Relaxed crystal structures

Ni9ZnGa2 (P4/mmm), relaxed in r2SCAN:
{"group": "P4/mmm", "cell": {"a": 3.538, "c": 10.61}, "sites": [["Ni", "1a", 0, 0, 0], ["Ni", "2e", 0, 0.5, 0.5], ["Ni", "2g", 0, 0, 0.3338], ["Ni", "4i", 0, 0.5, 0.1667], ["Zn", "1c", 0.5, 0.5, 0], ["Ga", "2h", 0.5, 0.5, 0.3325]]}

Ni3GaTe2 (P63/mmc), relaxed in r2SCAN:
{"group": "P6_3/mmc", "cell": {"a": 7.8, "c": 16.018}, "sites": [["Ni", "2a", 0, 0, 0], ["Ni", "4e", 0, 0, 0.1668], ["Ni", "12k", 0.5003, 0.0006, 0.1697], ["Ni", "6h", 0.1612, 0.3224, 0.25], ["Ga", "2c", "1/3", "2/3", 0.25], ["Ga", "6h", 0.8139, 0.6278, 0.25], ["Te", "12k", 0.1682, 0.3364, 0.0923], ["Te", "4f", "2/3", "1/3", 0.0983]]}

Ni6GaTe2 (Cmmm), relaxed in r2SCAN:
{"group": "Cmmm", "cell": {"a": 5.239, "b": 18.778, "c": 5.243}, "sites": [["Ni", "2a", 0, 0, 0], ["Ni", "2c", 0.5, 0, 0.5], ["Ni", "16r", 0.2483, 0.0891, 0.2512], ["Ni", "4i", 0, 0.1837, 0], ["Ga", "2b", 0.5, 0, 0], ["Ga", "2d", 0, 0, 0.5], ["Te", "4i", 0.5, 0.1798, 0], ["Te", "4j", 0, 0.1835, 0.5]]}

Ni6GaGe (Fm-3m), relaxed in r2SCAN:
{"group": "Fm-3m", "cell": {"a": 7.071}, "sites": [["Ga", "4a", 0, 0, 0], ["Ge", "4b", 0.5, 0.5, 0.5], ["Ni", "24d", 0, 0.25, 0.25]]}

Ni5Au4Ga6 (I4/mmm), relaxed in r2SCAN:
{"group": "I4/mmm", "cell": {"a": 2.875, "c": 49.519}, "sites": [["Ni", "2a", 0, 0, 0], ["Ni", "4e", 0, 0, 0.0584], ["Ni", "4e", 0, 0, 0.1164], ["Ga", "4e", 0, 0, 0.4709], ["Ga", "4e", 0, 0, 0.4126], ["Ga", "4e", 0, 0, 0.354], ["Au", "4e", 0, 0, 0.1843], ["Au", "4e", 0, 0, 0.2714]]}

Ni12Au7Ga4 (C2/m), relaxed in r2SCAN:
{"group": "C2/m", "cell": {"a": 8.604, "b": 4.939, "c": 15.103, "beta": 90.35}, "sites": [["Au", "2b", 0, 0.5, 0], ["Au", "4i", -0.0032, 0, 0.0983], ["Au", "4i", 0.3266, 0, 0.1505], ["Au", "4i", 0.6698, 0, 0.1513], ["Ga", "4i", -0.0018, 0, 0.2904], ["Ni", "4i", 0.4985, 0, 0.2986], ["Ni", "8j", 0.2484, 0.2501, 0.2995], ["Ga", "4i", 0.3329, 0, 0.4338], ["Ni", "4i", 0.8337, 0, 0.4322], ["Ni", "8j", 0.582, 0.2514, 0.4317]]}

Ni6Au3Ga2 (P-1), relaxed in r2SCAN:
{"group": "P-1", "cell": {"a": 4.996, "b": 4.995, "c": 13.424, "alpha": 93.5, "beta": 82.66, "gamma": 120}, "sites": [["Ga", "2i", 0.3063, 0.6666, 0.0778], ["Ni", "2i", 0.8061, 0.6646, 0.0761], ["Ni", "2i", 0.3081, 0.1668, 0.0761], ["Ni", "2i", 0.8064, 0.1667, 0.076], ["Ga", "2i", 0.9217, -0.0018, 0.2259], ["Ni", "2i", 0.4215, 0.0013, 0.2295], ["Ni", "2i", 0.9177, 0.4972, 0.2295], ["Ni", "2i", 0.4202, 0.4985, 0.2292], ["Au", "2i", 0.1911, 0.6651, 0.4], ["Au", "2i", 0.5269, 0.3373, 0.4013], ["Au", "2i", 0.8461, 0.0013, 0.4178]]}
